Relaxed structures from a DFT study of atomic F adsorbed on diamond(111), with one H on each top C atom

They can include metastable forms and reference structures, such as a clean host or a free molecule. Learned potentials proposed many of the starting structures, and made any amorphous part.

A slab (C96FH32, net moment 1 μB), relaxed in r2SCAN+rVV10 with the first 48 atoms held:
129
Lattice="10.0616 0 0 -5.0308 8.7136 0 0 0 24" pbc="T T F"
H 1.258 0.726 5
H 3.773 0.726 5
H 6.288 0.726 5
H 8.804 0.726 5
H 0 2.905 5
H 2.515 2.905 5
H 5.031 2.905 5
H 7.546 2.905 5
H -1.258 5.083 5
H 1.258 5.083 5
H 3.773 5.083 5
H 6.288 5.083 5
H -2.515 7.261 5
H 0 7.261 5
H 2.515 7.261 5
H 5.031 7.261 5
C 1.258 0.726 6.101
C 3.773 0.726 6.101
C 6.288 0.726 6.101
C 8.804 0.726 6.101
C 0 2.905 6.101
C 2.515 2.905 6.101
C 5.031 2.905 6.101
C 7.546 2.905 6.101
C -1.258 5.083 6.101
C 1.258 5.083 6.101
C 3.773 5.083 6.101
C 6.288 5.083 6.101
C -2.515 7.261 6.101
C 0 7.261 6.101
C 2.515 7.261 6.101
C 5.031 7.261 6.101
C 0 0 6.615
C 2.515 0 6.615
C 5.031 0 6.615
C 7.546 0 6.615
C -1.258 2.178 6.615
C 1.258 2.178 6.615
C 3.773 2.178 6.615
C 6.288 2.178 6.615
C -2.515 4.357 6.615
C 0 4.357 6.615
C 2.515 4.357 6.615
C 5.031 4.357 6.615
C -3.773 6.535 6.615
C -1.258 6.535 6.615
C 1.258 6.535 6.615
C 3.773 6.535 6.615
C 0 0 8.156
C 5.031 0 8.156
C 7.546 0 8.156
C -1.258 2.178 8.156
C 1.257 2.178 8.156
C 3.774 2.178 8.156
C 6.288 2.178 8.156
C -2.515 4.357 8.156
C -0.002 4.358 8.156
C 2.515 4.358 8.156
C 5.033 4.358 8.156
C -3.773 6.535 8.156
C -1.258 6.535 8.156
C 1.258 6.535 8.156
C 3.773 6.535 8.156
C -2.516 8.711 8.156
C 2.515 1.45 8.659
C -0.001 1.452 8.67
C 5.032 1.452 8.67
C 7.546 1.452 8.669
C -1.258 3.63 8.669
C 1.256 3.632 8.659
C 3.775 3.632 8.659
C 6.289 3.63 8.669
C -2.515 5.809 8.669
C 0 5.809 8.669
C 2.515 5.81 8.67
C 5.031 5.809 8.669
C -3.774 7.987 8.669
C -1.257 7.987 8.669
C 1.258 7.987 8.669
C 3.773 7.987 8.668
C -0.001 1.452 10.217
C 2.515 1.452 10.228
C 5.032 1.452 10.217
C 7.546 1.452 10.216
C -1.257 3.631 10.216
C 1.258 3.631 10.228
C 3.773 3.631 10.228
C 6.288 3.631 10.216
C -2.516 5.809 10.216
C 0 5.809 10.216
C 2.515 5.81 10.217
C 5.03 5.809 10.216
C -3.773 7.988 10.216
C -1.258 7.988 10.216
C 1.258 7.987 10.216
C 3.773 7.987 10.216
C 2.515 2.904 10.596
C 1.253 0.726 10.71
C 3.777 0.725 10.71
C 6.289 0.726 10.704
C 8.803 0.726 10.704
C -0.003 2.901 10.71
C 5.033 2.901 10.71
C 7.546 2.904 10.704
C -1.258 5.083 10.704
C 1.259 5.087 10.71
C 3.772 5.087 10.71
C 6.288 5.083 10.704
C -2.515 7.261 10.704
C 0 7.261 10.704
C 2.515 7.262 10.704
C 5.03 7.261 10.704
H 1.251 0.723 11.812
H 3.78 0.723 11.812
H 6.289 0.726 11.807
H 8.803 0.726 11.807
H -0.006 2.9 11.812
H 5.037 2.9 11.811
H 7.546 2.904 11.807
H -1.257 5.082 11.808
H 1.259 5.09 11.812
H 3.772 5.09 11.812
H 6.288 5.082 11.808
H -2.515 7.262 11.808
H 0 7.262 11.807
H 2.515 7.262 11.807
H 5.03 7.261 11.807
H 2.536 2.899 12.36
F 2.56 2.893 13.323

A slab (C96FH32, net moment 1 μB), relaxed in r2SCAN+rVV10 with the first 48 atoms held:
129
Lattice="10.0616 0 0 -5.0308 8.7136 0 0 0 24" pbc="T T F"
H 1.258 0.726 5
H 3.773 0.726 5
H 6.288 0.726 5
H 8.804 0.726 5
H 0 2.905 5
H 2.515 2.905 5
H 5.031 2.905 5
H 7.546 2.905 5
H -1.258 5.083 5
H 1.258 5.083 5
H 3.773 5.083 5
H 6.288 5.083 5
H -2.515 7.261 5
H 0 7.261 5
H 2.515 7.261 5
H 5.031 7.261 5
C 1.258 0.726 6.101
C 3.773 0.726 6.101
C 6.288 0.726 6.101
C 8.804 0.726 6.101
C 0 2.905 6.101
C 2.515 2.905 6.101
C 5.031 2.905 6.101
C 7.546 2.905 6.101
C -1.258 5.083 6.101
C 1.258 5.083 6.101
C 3.773 5.083 6.101
C 6.288 5.083 6.101
C -2.515 7.261 6.101
C 0 7.261 6.101
C 2.515 7.261 6.101
C 5.031 7.261 6.101
C 0 0 6.615
C 2.515 0 6.615
C 5.031 0 6.615
C 7.546 0 6.615
C -1.258 2.178 6.615
C 1.258 2.178 6.615
C 3.773 2.178 6.615
C 6.288 2.178 6.615
C -2.515 4.357 6.615
C 0 4.357 6.615
C 2.515 4.357 6.615
C 5.031 4.357 6.615
C -3.773 6.535 6.615
C -1.258 6.535 6.615
C 1.258 6.535 6.615
C 3.773 6.535 6.615
C 0 0 8.156
C 2.515 0 8.156
C 5.03 -0.001 8.156
C 7.547 -0.001 8.156
C -1.256 2.18 8.156
C 1.258 2.178 8.156
C 3.771 2.179 8.156
C 6.288 2.179 8.156
C -2.515 4.357 8.156
C 0 4.357 8.156
C 2.515 4.357 8.156
C 5.031 4.357 8.156
C -3.773 6.535 8.156
C -1.258 6.535 8.156
C 1.258 6.533 8.156
C 3.773 6.535 8.156
C 0 1.452 8.669
C 2.515 1.452 8.669
C 5.029 1.453 8.659
C 7.548 1.453 8.659
C -1.258 3.631 8.669
C 1.258 3.631 8.669
C 3.773 3.631 8.669
C 6.288 3.631 8.669
C -2.516 5.809 8.669
C 0 5.809 8.669
C 2.516 5.809 8.669
C 5.031 5.809 8.669
C -3.773 7.987 8.669
C -1.259 7.987 8.669
C 1.258 7.985 8.659
C 3.774 7.987 8.67
C 0 1.452 10.216
C 2.516 1.452 10.217
C 5.031 1.452 10.228
C 7.546 1.452 10.228
C -1.258 3.63 10.216
C 1.258 3.631 10.216
C 3.773 3.63 10.216
C 6.289 3.631 10.217
C -2.516 5.809 10.216
C 0 5.809 10.216
C 2.515 5.809 10.217
C 5.031 5.809 10.216
C -3.773 7.987 10.216
C -1.259 7.987 10.217
C 1.258 7.987 10.228
C 3.774 7.987 10.217
C 6.288 0.726 10.596
C 1.258 0.726 10.704
C 3.77 0.723 10.71
C 8.806 0.723 10.71
C 0 2.904 10.704
C 2.516 2.904 10.704
C 5.033 2.908 10.71
C 7.545 2.908 10.71
C -1.258 5.083 10.704
C 1.258 5.083 10.704
C 3.773 5.083 10.704
C 6.288 5.084 10.704
C -2.516 7.261 10.704
C -0.004 7.261 10.71
C 2.52 7.261 10.71
C 5.032 7.261 10.704
H 1.258 0.726 11.807
H 3.767 0.721 11.812
H 8.81 0.722 11.812
H -0.001 2.904 11.808
H 2.516 2.904 11.808
H 5.032 2.912 11.812
H 7.546 2.912 11.812
H -1.258 5.083 11.807
H 1.258 5.084 11.808
H 3.773 5.083 11.807
H 6.289 5.083 11.807
H -2.516 7.261 11.807
H -0.007 7.258 11.812
H 2.522 7.258 11.812
H 5.031 7.261 11.807
H 6.297 0.711 12.36
F 6.307 0.693 13.323

A slab (C96FH32, net moment 1 μB), relaxed in r2SCAN+rVV10 with the first 48 atoms held:
129
Lattice="10.0616 0 0 -5.0308 8.7136 0 0 0 24" pbc="T T F"
H 1.258 0.726 5
H 3.773 0.726 5
H 6.288 0.726 5
H 8.804 0.726 5
H 0 2.905 5
H 2.515 2.905 5
H 5.031 2.905 5
H 7.546 2.905 5
H -1.258 5.083 5
H 1.258 5.083 5
H 3.773 5.083 5
H 6.288 5.083 5
H -2.515 7.261 5
H 0 7.261 5
H 2.515 7.261 5
H 5.031 7.261 5
C 1.258 0.726 6.101
C 3.773 0.726 6.101
C 6.288 0.726 6.101
C 8.804 0.726 6.101
C 0 2.905 6.101
C 2.515 2.905 6.101
C 5.031 2.905 6.101
C 7.546 2.905 6.101
C -1.258 5.083 6.101
C 1.258 5.083 6.101
C 3.773 5.083 6.101
C 6.288 5.083 6.101
C -2.515 7.261 6.101
C 0 7.261 6.101
C 2.515 7.261 6.101
C 5.031 7.261 6.101
C 0 0 6.615
C 2.515 0 6.615
C 5.031 0 6.615
C 7.546 0 6.615
C -1.258 2.178 6.615
C 1.258 2.178 6.615
C 3.773 2.178 6.615
C 6.288 2.178 6.615
C -2.515 4.357 6.615
C 0 4.357 6.615
C 2.515 4.357 6.615
C 5.031 4.357 6.615
C -3.773 6.535 6.615
C -1.258 6.535 6.615
C 1.258 6.535 6.615
C 3.773 6.535 6.615
C 0.002 0.001 8.156
C 2.515 0 8.156
C 5.029 0.001 8.156
C 7.546 0 8.156
C -1.258 2.178 8.156
C 1.258 2.178 8.156
C 3.773 2.178 8.156
C 6.288 2.178 8.156
C -2.515 4.356 8.156
C 0 4.356 8.156
C 2.515 4.354 8.156
C 5.031 4.356 8.156
C -3.773 6.535 8.156
C -1.258 6.535 8.156
C 1.257 6.534 8.156
C 3.774 6.534 8.156
C 0 1.452 8.669
C 2.515 1.452 8.669
C 5.031 1.452 8.669
C 7.546 1.453 8.67
C -1.258 3.63 8.669
C 1.257 3.63 8.669
C 3.774 3.63 8.669
C 6.289 3.63 8.669
C -2.515 5.808 8.669
C -0.001 5.808 8.67
C 2.515 5.806 8.659
C 5.032 5.808 8.67
C -3.773 7.987 8.669
C -1.258 7.987 8.669
C 1.256 7.988 8.659
C 3.775 7.988 8.659
C 0 1.451 10.217
C 2.515 1.451 10.216
C 5.031 1.451 10.217
C 7.546 1.452 10.217
C -1.258 3.63 10.216
C 1.258 3.63 10.217
C 3.773 3.63 10.217
C 6.289 3.63 10.216
C -2.516 5.808 10.216
C -0.001 5.808 10.217
C 2.515 5.808 10.229
C 5.032 5.808 10.217
C -3.773 7.987 10.217
C -1.257 7.987 10.217
C 1.258 7.987 10.229
C 3.773 7.987 10.229
C 2.515 7.26 10.596
C 1.258 0.725 10.705
C 3.773 0.725 10.705
C 6.29 0.729 10.71
C 8.802 0.729 10.71
C 0 2.904 10.704
C 2.515 2.904 10.705
C 5.031 2.904 10.704
C 7.546 2.905 10.704
C -1.258 5.082 10.704
C 1.253 5.081 10.71
C 3.777 5.081 10.71
C 6.289 5.082 10.704
C -2.515 7.26 10.704
C -0.003 7.257 10.71
C 5.033 7.257 10.71
H 1.257 0.725 11.808
H 3.774 0.725 11.808
H 6.289 0.733 11.812
H 8.803 0.733 11.812
H 0 2.904 11.807
H 2.515 2.905 11.808
H 5.031 2.904 11.807
H 7.546 2.905 11.807
H -1.258 5.082 11.807
H 1.251 5.079 11.812
H 3.78 5.079 11.812
H 6.289 5.082 11.807
H -2.516 7.26 11.807
H -0.006 7.256 11.812
H 5.037 7.256 11.812
H 2.517 7.252 12.363
F 2.519 7.244 13.327
